Relaxed point defects in ZnMo2O7 (P21)

Each is one defect in a periodic cell, named by the atoms that it adds and removes. Nearby atoms may have rearranged, and its site needn't be the most stable one. Unless it was free, the lattice is the bulk crystal's, which may come from another functional.

In in place of one Zn atom (InMo12O42Zn5, atomic moments summing to 0.9 μB), loosely relaxed in HSE06:
60
Lattice="4.9457 0 8.4462 5.2569 -8.8428 0.6955 10.825 0 -6.3597" pbc="T T T"
O 12.468 -4.073 -5.176
O 10.677 -0.242 -5.075
O 9 -3.701 -3.479
Mo 12.746 -3.387 -3.437
O 12.164 -1.836 -2.891
O 14.285 -3.759 -2.78
O 11.673 -4.455 -2.624
In 16.536 -8.737 -2.351
O 9.51 -0.382 -2.239
O 9.28 -6.362 -1.917
Zn 9.842 -4.464 -1.794
O 12.198 -8.129 -1.659
Mo 8.552 -7.875 -1.526
O 14.819 -6.65 -1.427
Zn 15.14 -4.773 -1.141
Mo 13.682 -7.928 -0.797
O 17.595 -7.916 -0.717
O 8.256 -3.784 -0.744
O 5.494 -4.203 -0.646
O 7.298 -6.298 -0.086
O 13.543 -3.883 -0.103
O 10.821 -4.492 0.008
Mo 7.006 -4.623 0.092
O 8.719 -8.566 0.234
O 12.786 -6.448 0.503
Mo 12.352 -4.787 0.735
O 16.004 -4.683 0.745
O 14.013 -8.765 0.955
Mo 3.413 -0.174 1.316
O 18.1 -6.366 1.525
Mo 17.529 -4.747 1.548
O 3.073 -1.838 1.497
O 19.431 -8.716 1.566
O 6.987 -4.185 1.877
Mo 8.762 -0.308 2.002
O 8.379 -1.975 2.227
O 12.252 -4.373 2.527
Mo 14.059 -0.446 2.616
O 10.208 -8.698 2.707
O 13.591 -2.089 2.71
O 7.465 -8.111 2.896
O 15.564 -8.775 3.414
O 12.804 -8.224 3.517
Mo 7.179 -3.41 3.598
Zn 5.924 -0.015 3.812
O 6.418 -1.912 3.995
O 18.181 -8.364 4.177
Mo 12.4 -3.53 4.225
O 6.152 -4.524 4.413
O 8.712 -3.629 4.366
Zn 11.136 -0.102 4.49
O 11.673 -2.002 4.555
O 4.049 -0.033 4.622
O 11.377 -4.578 5.125
O 9.232 -0.152 5.388
O 9.12 -6.305 5.97
Zn 9.541 -4.367 6.023
O 11.938 -8.062 6.207
Mo 8.378 -7.816 6.296
O 7.818 -3.799 7.004

In in place of one Zn atom (InMo12O42Zn5, charge -1), loosely relaxed in HSE06:
60
Lattice="4.9457 0 8.4462 5.2569 -8.8428 0.6955 10.825 0 -6.3597" pbc="T T T"
O 10.658 -0.754 -5.689
O 12.273 -3.755 -5.118
O 13.486 -8.571 -4.207
O 8.876 -3.876 -3.547
Mo 12.703 -3.085 -3.365
In 16.454 -7.519 -3.089
O 12.221 -1.541 -2.924
O 14.228 -3.511 -2.602
O 11.567 -4.105 -2.528
O 9.565 -0.137 -2.328
O 9.347 -6.414 -2.029
Zn 9.81 -4.493 -1.818
O 12.283 -8.131 -1.576
Mo 8.725 -7.972 -1.629
O 14.554 -6.406 -1.14
O 17.695 -7.704 -0.978
Zn 14.954 -4.451 -1.03
Mo 13.816 -7.947 -0.755
O 8.254 -3.717 -0.792
O 5.523 -4.214 -0.485
O 7.385 -6.28 -0.104
O 8.992 -8.627 0.103
O 10.529 -4.864 0.098
Mo 7.089 -4.62 0.117
O 13.188 -4.041 0.051
O 12.593 -6.657 0.724
O 15.856 -4.094 0.696
O 13.669 -0.147 0.66
O 14.119 -8.792 0.945
Mo 12.059 -5.028 0.878
Mo 3.735 -0.212 1.217
O 3.189 -1.814 1.516
Mo 17.301 -4.437 1.624
O 17.52 -6.108 1.708
O 7.136 -4.211 1.924
O 5.331 -0.052 1.872
Mo 8.943 -0.318 2.042
O 8.613 -1.974 2.313
Mo 13.946 -0.778 2.406
O 7.969 -7.941 2.696
O 11.884 -4.58 2.655
O 13.308 -2.366 2.65
O 15.774 -8.768 3.366
O 13.014 -8.238 3.589
Mo 7.18 -3.536 3.672
Zn 6.047 -0.074 3.782
O 6.534 -1.977 4.031
Mo 12.242 -3.646 4.277
O 6.049 -4.597 4.414
O 4.157 -0.011 4.444
O 8.674 -3.852 4.475
Zn 11.374 -0.131 4.486
O 11.63 -2.074 4.666
O 9.403 -0.202 5.223
O 11.256 -4.643 5.284
O 12.068 -8.198 6.22
Mo 8.346 -7.966 6.178
Zn 9.458 -4.506 6.237
O 9.111 -6.447 6.459
O 7.831 -3.758 7.131

V in place of one Zn atom (Mo12O42VZn5, charge +3), loosely relaxed in r2SCAN:
60
Lattice="4.9457 0 8.4462 5.2569 -8.8428 0.6955 10.825 0 -6.3597" pbc="T T T"
O 12.609 -4.388 -5.136
O 15.928 -8.703 -4.003
Mo 12.796 -3.399 -3.602
O 9.056 -3.638 -3.499
O 11.936 -1.701 -2.999
V 11.438 -0.094 -3.019
O 14.292 -3.734 -2.86
O 11.663 -4.232 -2.614
O 9.878 -0.077 -2.256
O 9.3 -6.275 -1.988
Zn 9.794 -4.39 -1.806
O 12.414 -8.264 -1.562
Mo 8.554 -7.764 -1.481
O 14.529 -6.345 -1.391
Zn 15.168 -4.487 -1.103
O 17.552 -8.151 -0.921
O 8.213 -3.713 -0.781
Mo 13.81 -7.766 -0.703
O 5.462 -4.347 -0.701
O 13.446 -3.867 -0.236
O 7.428 -6.31 -0.109
O 10.755 -4.522 -0.001
Mo 7.007 -4.634 0.066
O 8.696 -8.546 0.318
O 12.766 -6.487 0.531
Mo 12.309 -4.773 0.704
O 15.902 -4.525 0.775
O 14.178 -8.659 0.884
O 17.827 -6.538 1.229
Mo 3.373 -0.258 1.339
Mo 17.465 -4.86 1.461
O 2.862 -1.937 1.47
O 19.53 -8.481 1.69
O 6.938 -4.173 1.86
Mo 8.785 -0.314 2.007
O 4.901 -0.029 2.105
O 8.434 -1.987 2.194
O 12.313 -4.197 2.449
O 13.782 -1.857 2.808
Mo 14.112 -0.192 2.762
O 7.422 -8.238 3.009
O 15.538 -8.786 3.516
O 12.77 -8.266 3.468
Mo 7.179 -3.462 3.599
Zn 5.942 -0.059 3.854
O 6.459 -1.931 4.001
Mo 12.418 -3.52 4.232
O 18.077 -8.247 4.255
O 8.743 -3.701 4.34
O 6.125 -4.562 4.462
O 11.694 -1.978 4.575
Zn 11.084 -0.139 4.589
O 4.081 -0.151 4.759
O 11.417 -4.627 5.106
O 9.336 -0.066 5.541
O 9.073 -6.388 5.876
Zn 9.578 -4.431 5.964
O 11.981 -8.028 6.156
Mo 8.347 -7.872 6.301
O 7.812 -3.956 6.953

V in place of one Zn atom (Mo12O42VZn5, charge +1, atomic moments summing to 1.9 μB), loosely relaxed in r2SCAN:
60
Lattice="4.9457 0 8.4462 5.2569 -8.8428 0.6955 10.825 0 -6.3597" pbc="T T T"
O 12.529 -4.294 -5.185
O 15.894 -8.672 -4.125
O 9.06 -3.649 -3.464
Mo 12.754 -3.42 -3.535
O 12.007 -1.825 -3.081
V 11.473 -0.072 -3.115
O 14.296 -3.677 -2.808
O 11.698 -4.452 -2.626
O 9.7 -0.152 -2.276
O 9.304 -6.324 -1.963
Zn 9.851 -4.447 -1.809
O 12.303 -8.192 -1.524
Mo 8.575 -7.83 -1.483
O 14.541 -6.364 -1.332
Zn 15.129 -4.502 -1.123
O 17.534 -8.115 -0.874
Mo 13.843 -7.869 -0.783
O 8.22 -3.761 -0.793
O 5.469 -4.372 -0.696
O 13.452 -3.819 -0.186
O 7.422 -6.341 -0.074
O 10.728 -4.484 0.01
Mo 7.014 -4.662 0.069
O 8.814 -8.572 0.274
O 12.725 -6.409 0.575
Mo 12.293 -4.731 0.729
O 15.938 -4.451 0.722
O 14.093 -8.61 0.947
O 17.877 -6.437 1.261
Mo 3.506 -0.345 1.31
O 3.021 -2.015 1.393
Mo 17.489 -4.757 1.455
O 19.432 -8.509 1.663
O 6.934 -4.163 1.853
Mo 8.747 -0.268 2.031
O 5.048 -0.142 2.085
O 8.344 -1.945 2.194
O 12.282 -4.186 2.505
Mo 14.062 -0.185 2.745
O 13.729 -1.861 2.846
O 7.588 -8.305 2.948
O 15.539 -8.807 3.497
O 12.789 -8.201 3.573
Mo 7.179 -3.444 3.598
Zn 5.936 -0.058 3.898
O 6.478 -1.928 4.086
O 18.046 -8.199 4.252
O 8.751 -3.701 4.309
Mo 12.425 -3.491 4.261
O 6.127 -4.564 4.433
O 11.688 -1.957 4.625
Zn 11.121 -0.081 4.589
O 4.08 -0.125 4.751
O 11.411 -4.604 5.127
O 9.296 -0.126 5.447
O 9.014 -6.343 5.812
Zn 9.567 -4.437 5.96
O 11.952 -8.067 6.241
Mo 8.303 -7.847 6.267
O 7.858 -3.854 6.948

V in place of one Zn atom (Mo12O42VZn5, charge -1, atomic moments summing to 3.6 μB), loosely relaxed in r2SCAN:
60
Lattice="4.9457 0 8.4462 5.2569 -8.8428 0.6955 10.825 0 -6.3597" pbc="T T T"
O 12.543 -4.204 -5.252
O 10.645 -0.351 -4.877
O 13.217 -8.325 -4.099
O 9.027 -3.681 -3.514
Mo 12.797 -3.376 -3.512
V 11.473 -0.084 -3.083
O 12.068 -1.844 -2.938
O 14.375 -3.651 -2.78
O 11.698 -4.49 -2.678
O 9.732 -0.041 -2.324
O 9.365 -6.336 -1.908
Zn 9.898 -4.449 -1.869
O 12.282 -8.223 -1.477
Mo 8.581 -7.842 -1.488
O 14.542 -6.292 -1.323
Zn 15.113 -4.443 -1.126
O 8.239 -3.728 -0.862
O 17.592 -8.258 -0.75
Mo 13.838 -7.806 -0.778
O 5.46 -4.248 -0.73
O 7.342 -6.273 -0.132
O 13.433 -3.775 -0.096
Mo 7.006 -4.587 0.011
O 10.695 -4.427 -0.008
O 8.721 -8.519 0.274
O 12.668 -6.404 0.556
Mo 12.243 -4.725 0.733
O 15.931 -4.496 0.7
O 14.187 -8.58 0.96
O 17.943 -6.435 1.315
Mo 17.5 -4.753 1.443
Mo 3.438 -0.218 1.361
O 3.038 -1.912 1.483
O 19.466 -8.608 1.716
O 6.958 -4.112 1.806
Mo 8.827 -0.238 2.028
O 8.438 -1.927 2.16
O 12.136 -4.31 2.531
Mo 14.04 -0.422 2.743
O 10.236 -8.69 2.808
O 13.466 -2.063 2.753
O 7.443 -8.187 2.979
O 15.611 -8.745 3.517
O 12.828 -8.2 3.546
Mo 7.206 -3.411 3.558
Zn 5.916 -0.007 3.868
O 6.511 -1.88 4.009
Mo 12.381 -3.504 4.245
O 8.782 -3.682 4.265
O 6.166 -4.517 4.409
Zn 11.158 -0.083 4.631
O 11.626 -1.995 4.685
O 4.116 -0.187 4.768
O 11.395 -4.636 5.136
O 9.296 -0.156 5.434
O 9.021 -6.381 5.803
Zn 9.529 -4.497 5.931
O 11.958 -8.054 6.208
Mo 8.342 -7.911 6.321
O 7.854 -3.847 6.898

V in place of one Zn atom (Mo12O42VZn5, charge -3, atomic moments summing to 1.8 μB), loosely relaxed in r2SCAN:
60
Lattice="4.9457 0 8.4462 5.2569 -8.8428 0.6955 10.825 0 -6.3597" pbc="T T T"
O 12.585 -4.17 -5.327
O 10.661 -0.526 -4.765
O 13.251 -8.391 -4.03
O 8.999 -3.745 -3.614
Mo 12.858 -3.321 -3.556
V 11.468 -0.177 -2.928
O 11.68 -4.489 -2.827
O 14.394 -3.722 -2.82
O 12.081 -1.891 -2.715
O 9.763 -0.109 -2.206
Zn 9.935 -4.439 -1.966
O 9.428 -6.341 -1.805
O 12.283 -8.422 -1.411
Mo 8.556 -7.822 -1.42
O 14.63 -6.347 -1.381
Zn 15.2 -4.508 -1.189
O 8.249 -3.735 -0.965
Mo 13.799 -7.784 -0.754
O 5.437 -4.162 -0.819
O 17.615 -8.351 -0.587
O 7.309 -6.251 -0.159
Mo 6.983 -4.545 -0.07
O 10.749 -4.202 -0.104
O 13.555 -3.742 -0.143
O 8.617 -8.512 0.331
O 12.592 -6.343 0.321
Mo 12.273 -4.643 0.61
O 15.939 -4.616 0.705
O 14.228 -8.443 1.044
O 18.022 -6.476 1.38
Mo 17.53 -4.797 1.42
Mo 3.328 -0.102 1.462
O 2.891 -1.836 1.622
O 6.958 -4.041 1.704
O 19.569 -8.605 1.825
O 8.475 -1.846 2.149
Mo 8.848 -0.143 2.073
O 12.148 -4.39 2.438
O 13.442 -2.11 2.701
Mo 14.076 -0.489 2.81
O 10.125 -8.489 2.892
O 7.298 -8.092 3.108
Mo 7.242 -3.342 3.474
O 15.611 -8.624 3.604
O 12.797 -8.134 3.557
O 6.456 -1.835 3.92
O 8.822 -3.698 4.185
Mo 12.342 -3.573 4.154
O 6.188 -4.483 4.349
Zn 11.146 -8.803 4.576
O 11.534 -2.077 4.579
Zn 11.119 -0.157 4.7
O 4.133 -0.248 4.863
O 11.379 -4.729 5.063
O 9.269 -0.171 5.519
O 9.053 -6.433 5.826
Zn 9.516 -4.528 5.839
O 11.954 -8.032 6.217
Mo 8.374 -7.945 6.416
O 7.833 -3.889 6.81

V in place of one Zn atom (Mo12O42VZn5, charge -2, atomic moments summing to 4.5 μB), loosely relaxed in r2SCAN:
60
Lattice="4.9457 0 8.4462 5.2569 -8.8428 0.6955 10.825 0 -6.3597" pbc="T T T"
O 12.546 -4.217 -5.274
O 10.64 -0.449 -4.846
O 13.214 -8.371 -4.092
O 9.018 -3.702 -3.546
Mo 12.847 -3.329 -3.531
V 11.467 -0.105 -3.029
O 14.405 -3.649 -2.773
O 12.091 -1.846 -2.811
O 11.708 -4.47 -2.734
O 9.73 -0.086 -2.257
O 9.405 -6.337 -1.851
Zn 9.932 -4.442 -1.903
O 12.267 -8.284 -1.487
Mo 8.574 -7.84 -1.473
O 14.621 -6.334 -1.357
Zn 15.142 -4.488 -1.147
O 8.249 -3.724 -0.892
Mo 13.801 -7.796 -0.768
O 17.602 -8.249 -0.696
O 5.462 -4.209 -0.749
O 7.322 -6.252 -0.133
O 13.495 -3.755 -0.097
Mo 7.008 -4.561 -0.01
O 10.717 -4.331 -0.03
O 8.66 -8.523 0.276
O 12.653 -6.381 0.435
Mo 12.263 -4.692 0.686
O 15.955 -4.537 0.692
O 14.179 -8.552 0.998
O 17.992 -6.453 1.352
Mo 17.526 -4.772 1.443
Mo 3.372 -0.195 1.383
O 2.921 -1.912 1.523
O 19.506 -8.612 1.752
O 6.958 -4.075 1.781
Mo 8.823 -0.214 2.043
O 8.435 -1.914 2.17
O 12.152 -4.368 2.508
O 13.446 -2.099 2.711
Mo 14.044 -0.464 2.754
O 10.171 -8.664 2.85
O 7.363 -8.142 3
O 15.602 -8.691 3.534
O 12.801 -8.172 3.533
Mo 7.228 -3.371 3.538
O 6.524 -1.852 4.018
O 8.799 -3.672 4.247
Mo 12.369 -3.541 4.209
O 6.189 -4.488 4.379
Zn 11.157 -8.818 4.567
O 11.578 -2.038 4.624
Zn 11.129 -0.12 4.641
O 4.128 -0.202 4.819
O 11.396 -4.669 5.13
O 9.271 -0.176 5.442
O 9.027 -6.382 5.789
Zn 9.536 -4.501 5.908
O 11.951 -8.015 6.199
Mo 8.356 -7.905 6.353
O 7.866 -3.853 6.881

V in place of one Zn atom (Mo12O42VZn5, atomic moments summing to 2.7 μB), loosely relaxed in r2SCAN:
60
Lattice="4.9457 0 8.4462 5.2569 -8.8428 0.6955 10.825 0 -6.3597" pbc="T T T"
O 12.496 -4.22 -5.218
O 10.62 -0.124 -4.938
O 13.153 -8.261 -4.133
O 9.05 -3.665 -3.465
Mo 12.74 -3.424 -3.503
O 11.994 -1.867 -3.136
V 11.452 -0.038 -3.127
O 14.317 -3.601 -2.767
O 11.707 -4.501 -2.591
O 9.695 -0.071 -2.297
O 9.322 -6.319 -1.967
Zn 9.872 -4.442 -1.805
O 12.269 -8.175 -1.488
Mo 8.596 -7.829 -1.494
O 14.523 -6.307 -1.328
Zn 15.104 -4.445 -1.135
O 17.592 -8.254 -0.772
Mo 13.828 -7.821 -0.776
O 8.224 -3.737 -0.819
O 5.464 -4.347 -0.709
O 7.416 -6.311 -0.086
O 13.421 -3.796 -0.116
Mo 7.013 -4.634 0.047
O 10.695 -4.489 0.039
O 8.83 -8.53 0.265
O 12.708 -6.412 0.593
O 15.94 -4.445 0.687
Mo 12.261 -4.738 0.761
O 14.136 -8.595 0.955
O 17.899 -6.408 1.298
Mo 3.507 -0.28 1.319
Mo 17.49 -4.731 1.445
O 3.102 -1.959 1.39
O 19.413 -8.57 1.673
O 6.936 -4.131 1.828
Mo 8.789 -0.255 2.027
O 5.056 -0.033 2.08
O 8.379 -1.935 2.172
O 12.205 -4.272 2.547
Mo 14.012 -0.329 2.717
O 13.55 -1.996 2.797
O 7.556 -8.255 2.941
O 15.581 -8.801 3.501
O 12.824 -8.19 3.569
Mo 7.196 -3.423 3.582
Zn 5.947 -0.028 3.885
O 6.519 -1.896 4.075
O 8.769 -3.703 4.282
Mo 12.411 -3.491 4.273
O 6.137 -4.534 4.411
Zn 11.158 -0.078 4.61
O 11.661 -1.975 4.693
O 4.141 -0.154 4.751
O 11.41 -4.616 5.145
O 9.304 -0.13 5.427
O 8.978 -6.352 5.78
Zn 9.541 -4.483 5.948
O 11.968 -8.05 6.239
Mo 8.338 -7.896 6.281
O 7.863 -3.826 6.936

V in place of one Zn atom (Mo12O42VZn5, charge +2, atomic moments summing to 0.9 μB), loosely relaxed in r2SCAN:
60
Lattice="4.9457 0 8.4462 5.2569 -8.8428 0.6955 10.825 0 -6.3597" pbc="T T T"
O 12.589 -4.362 -5.157
O 15.901 -8.692 -4.063
Mo 12.784 -3.434 -3.584
O 9.065 -3.642 -3.469
V 11.501 -0.13 -3.095
O 11.947 -1.773 -3.045
O 14.308 -3.734 -2.877
O 11.692 -4.331 -2.612
O 9.821 -0.069 -2.289
O 9.297 -6.289 -1.978
Zn 9.802 -4.408 -1.781
O 12.372 -8.233 -1.53
Mo 8.569 -7.786 -1.469
O 14.522 -6.331 -1.371
Zn 15.149 -4.488 -1.112
O 17.534 -8.181 -0.868
Mo 13.874 -7.83 -0.774
O 8.195 -3.731 -0.778
O 5.453 -4.402 -0.709
O 13.464 -3.809 -0.23
O 7.442 -6.326 -0.068
O 10.749 -4.48 -0.007
Mo 6.996 -4.654 0.074
O 8.767 -8.552 0.316
O 12.757 -6.405 0.544
Mo 12.315 -4.723 0.703
O 15.923 -4.477 0.751
O 14.121 -8.609 0.923
O 17.841 -6.487 1.235
Mo 3.434 -0.291 1.335
Mo 17.484 -4.811 1.441
O 2.922 -1.962 1.436
O 19.465 -8.507 1.676
O 6.912 -4.158 1.856
Mo 8.751 -0.275 2.022
O 4.969 -0.092 2.103
O 8.363 -1.951 2.192
O 12.315 -4.179 2.474
O 13.759 -1.864 2.84
Mo 14.079 -0.192 2.759
O 7.493 -8.259 2.998
O 15.521 -8.796 3.519
O 12.77 -8.217 3.536
Mo 7.18 -3.443 3.597
Zn 5.944 -0.056 3.894
O 6.481 -1.921 4.07
Mo 12.431 -3.507 4.246
O 18.049 -8.227 4.257
O 8.749 -3.711 4.312
O 6.123 -4.55 4.448
O 11.685 -1.977 4.595
Zn 11.109 -0.113 4.602
O 4.085 -0.167 4.747
O 11.421 -4.626 5.104
O 9.318 -0.087 5.509
O 9.016 -6.39 5.822
Zn 9.576 -4.475 5.938
O 11.967 -8.042 6.221
Mo 8.317 -7.894 6.272
O 7.842 -3.91 6.934

V in place of one Zn atom (Mo12O42VZn5, charge +3), loosely relaxed in HSE06:
60
Lattice="4.9457 0 8.4462 5.2569 -8.8428 0.6955 10.825 0 -6.3597" pbc="T T T"
O 12.612 -4.387 -5.142
O 15.931 -8.677 -3.982
Mo 12.79 -3.381 -3.632
O 9.019 -3.667 -3.499
O 11.919 -1.673 -3.001
V 11.43 -0.087 -3.003
O 14.256 -3.712 -2.878
O 11.656 -4.182 -2.655
O 9.909 -0.062 -2.235
O 9.307 -6.307 -1.935
Zn 9.788 -4.408 -1.797
O 12.458 -8.272 -1.564
Mo 8.562 -7.782 -1.45
O 14.512 -6.353 -1.397
Zn 15.18 -4.485 -1.105
O 17.567 -8.15 -0.929
O 8.214 -3.738 -0.752
Mo 13.811 -7.752 -0.695
O 5.484 -4.327 -0.704
O 13.452 -3.875 -0.216
O 7.399 -6.305 -0.112
O 10.8 -4.538 0.008
Mo 7.002 -4.641 0.069
O 8.666 -8.541 0.347
O 12.792 -6.486 0.515
Mo 12.333 -4.779 0.707
O 15.925 -4.525 0.784
O 14.185 -8.643 0.88
O 17.821 -6.53 1.231
Mo 3.343 -0.256 1.353
Mo 17.466 -4.865 1.476
O 2.816 -1.928 1.471
O 19.527 -8.457 1.701
O 6.948 -4.171 1.85
Mo 8.78 -0.3 1.991
O 4.859 -0.052 2.106
O 8.445 -1.959 2.177
O 12.346 -4.223 2.442
O 13.852 -1.831 2.788
Mo 14.146 -0.179 2.763
O 7.426 -8.239 3.012
O 12.762 -8.271 3.434
O 15.5 -8.761 3.518
Mo 7.172 -3.463 3.578
Zn 5.949 -0.058 3.861
O 6.464 -1.945 3.971
O 18.094 -8.28 4.233
Mo 12.411 -3.55 4.216
O 8.709 -3.697 4.33
O 6.117 -4.547 4.422
O 11.704 -2.013 4.519
Zn 11.076 -0.163 4.584
O 4.076 -0.129 4.803
O 11.403 -4.636 5.069
O 9.341 -0.073 5.594
O 9.043 -6.399 5.891
Zn 9.574 -4.423 5.958
O 12.02 -8.044 6.173
Mo 8.331 -7.868 6.316
O 7.801 -3.973 6.976

V in place of one Zn atom (Mo12O42VZn5, charge +2, atomic moments summing to 0.9 μB), loosely relaxed in HSE06:
60
Lattice="4.9457 0 8.4462 5.2569 -8.8428 0.6955 10.825 0 -6.3597" pbc="T T T"
O 12.591 -4.346 -5.164
O 15.888 -8.685 -4.051
Mo 12.778 -3.431 -3.6
O 9.036 -3.651 -3.476
O 11.953 -1.768 -3.064
V 11.511 -0.135 -3.097
O 14.276 -3.725 -2.88
O 11.692 -4.314 -2.647
O 9.83 -0.058 -2.267
O 9.293 -6.31 -1.945
Zn 9.798 -4.414 -1.781
O 12.409 -8.231 -1.525
Mo 8.572 -7.794 -1.455
O 14.514 -6.342 -1.345
Zn 15.15 -4.487 -1.108
O 17.547 -8.19 -0.864
Mo 13.887 -7.834 -0.768
O 8.184 -3.744 -0.758
O 5.474 -4.399 -0.704
O 13.456 -3.822 -0.21
O 7.431 -6.316 -0.062
O 10.774 -4.477 -0.003
Mo 6.995 -4.659 0.078
O 8.757 -8.551 0.325
O 12.753 -6.397 0.545
Mo 12.319 -4.729 0.709
O 15.943 -4.474 0.76
O 14.12 -8.597 0.925
O 17.83 -6.475 1.239
Mo 3.426 -0.29 1.332
O 2.927 -1.949 1.433
Mo 17.483 -4.813 1.455
O 19.455 -8.5 1.682
O 6.92 -4.15 1.847
Mo 8.754 -0.27 2.013
O 4.941 -0.095 2.098
O 8.376 -1.931 2.181
O 12.325 -4.178 2.467
O 13.778 -1.84 2.832
Mo 14.092 -0.185 2.757
O 7.493 -8.273 2.986
O 15.501 -8.791 3.515
O 12.776 -8.23 3.515
Mo 7.176 -3.447 3.583
Zn 5.945 -0.058 3.897
O 6.485 -1.937 4.039
O 18.064 -8.242 4.238
Mo 12.425 -3.515 4.231
O 8.721 -3.716 4.302
O 6.119 -4.536 4.416
O 11.697 -1.994 4.569
Zn 11.113 -0.117 4.602
O 4.079 -0.15 4.777
O 11.417 -4.618 5.072
O 9.321 -0.076 5.542
O 9.001 -6.409 5.846
Zn 9.573 -4.479 5.937
O 11.995 -8.05 6.232
Mo 8.306 -7.899 6.283
O 7.831 -3.927 6.952

V in place of one Zn atom (Mo12O42VZn5, charge +1, atomic moments summing to 1.9 μB), loosely relaxed in HSE06:
60
Lattice="4.9457 0 8.4462 5.2569 -8.8428 0.6955 10.825 0 -6.3597" pbc="T T T"
O 12.528 -4.275 -5.192
O 15.879 -8.654 -4.125
O 9.034 -3.659 -3.473
Mo 12.738 -3.414 -3.543
O 12.011 -1.835 -3.112
V 11.474 -0.062 -3.116
O 14.261 -3.678 -2.819
O 11.694 -4.436 -2.653
O 9.697 -0.154 -2.249
O 9.299 -6.344 -1.933
Zn 9.842 -4.453 -1.805
O 12.34 -8.191 -1.517
Mo 8.582 -7.84 -1.467
O 14.538 -6.386 -1.305
Zn 15.125 -4.506 -1.128
O 17.557 -8.115 -0.87
Mo 13.858 -7.88 -0.773
O 8.209 -3.773 -0.772
O 5.486 -4.374 -0.692
O 13.445 -3.83 -0.169
O 7.408 -6.33 -0.065
O 10.752 -4.473 0.015
Mo 7.011 -4.666 0.075
O 8.81 -8.568 0.283
O 12.719 -6.395 0.582
Mo 12.296 -4.731 0.733
O 15.955 -4.446 0.724
O 14.084 -8.603 0.954
O 17.87 -6.42 1.272
Mo 3.504 -0.348 1.306
O 3.038 -2.005 1.381
Mo 17.487 -4.757 1.457
O 19.422 -8.505 1.668
O 6.945 -4.157 1.845
Mo 8.747 -0.268 2.031
O 5.028 -0.142 2.079
O 8.357 -1.929 2.19
O 12.292 -4.175 2.497
Mo 14.076 -0.177 2.742
O 13.753 -1.837 2.84
O 7.593 -8.325 2.933
O 15.521 -8.803 3.493
O 12.798 -8.211 3.558
Mo 7.173 -3.449 3.584
Zn 5.935 -0.063 3.9
O 6.481 -1.946 4.059
O 18.06 -8.212 4.235
Mo 12.422 -3.495 4.248
O 8.722 -3.708 4.3
O 6.124 -4.553 4.4
O 11.702 -1.972 4.6
Zn 11.127 -0.085 4.591
O 4.073 -0.108 4.775
O 11.408 -4.591 5.095
O 9.3 -0.115 5.475
O 9.003 -6.362 5.838
Zn 9.562 -4.443 5.959
O 11.981 -8.077 6.252
Mo 8.298 -7.852 6.278
O 7.847 -3.863 6.967

V in place of one Zn atom (Mo12O42VZn5, atomic moments summing to 2.7 μB), relaxed in HSE06:
60
Lattice="4.9457 0 8.4462 5.2569 -8.8428 0.6955 10.825 0 -6.3597" pbc="T T T"
O 12.501 -4.192 -5.218
O 10.594 -0.138 -4.955
O 13.166 -8.275 -4.15
O 9.023 -3.672 -3.48
Mo 12.726 -3.414 -3.508
O 12.02 -1.88 -3.145
O 14.276 -3.61 -2.77
O 11.699 -4.479 -2.623
V 16.715 -8.832 -2.445
O 9.667 -0.078 -2.268
O 9.319 -6.34 -1.933
Zn 9.856 -4.447 -1.808
O 12.298 -8.169 -1.487
Mo 8.607 -7.843 -1.48
O 14.517 -6.337 -1.301
Zn 15.098 -4.459 -1.135
O 17.618 -8.229 -0.751
Mo 13.835 -7.84 -0.77
O 8.21 -3.746 -0.799
O 5.483 -4.347 -0.704
O 7.399 -6.299 -0.076
O 13.415 -3.811 -0.095
O 10.714 -4.473 0.037
Mo 7.01 -4.636 0.054
O 8.827 -8.527 0.267
O 12.693 -6.399 0.597
O 15.966 -4.437 0.688
Mo 12.257 -4.739 0.763
O 14.12 -8.582 0.962
O 17.896 -6.377 1.321
Mo 3.523 -0.28 1.312
O 3.133 -1.945 1.388
Mo 17.493 -4.718 1.457
O 19.397 -8.573 1.675
O 6.948 -4.13 1.824
Mo 8.786 -0.253 2.024
O 5.05 -0.019 2.077
O 8.392 -1.918 2.17
O 12.201 -4.26 2.535
Mo 14.011 -0.337 2.71
O 13.558 -1.99 2.787
O 7.585 -8.263 2.907
O 15.561 -8.797 3.491
O 12.839 -8.201 3.562
Mo 7.185 -3.436 3.568
Zn 5.951 -0.038 3.888
O 6.519 -1.923 4.047
O 8.736 -3.711 4.276
Mo 12.407 -3.492 4.255
O 6.131 -4.534 4.379
Zn 11.164 -0.083 4.604
O 11.676 -1.988 4.674
O 4.135 -0.142 4.771
O 11.408 -4.6 5.112
O 9.307 -0.123 5.447
O 8.974 -6.367 5.812
Zn 9.54 -4.487 5.947
O 11.997 -8.069 6.255
Mo 8.344 -7.901 6.294
O 7.858 -3.833 6.953
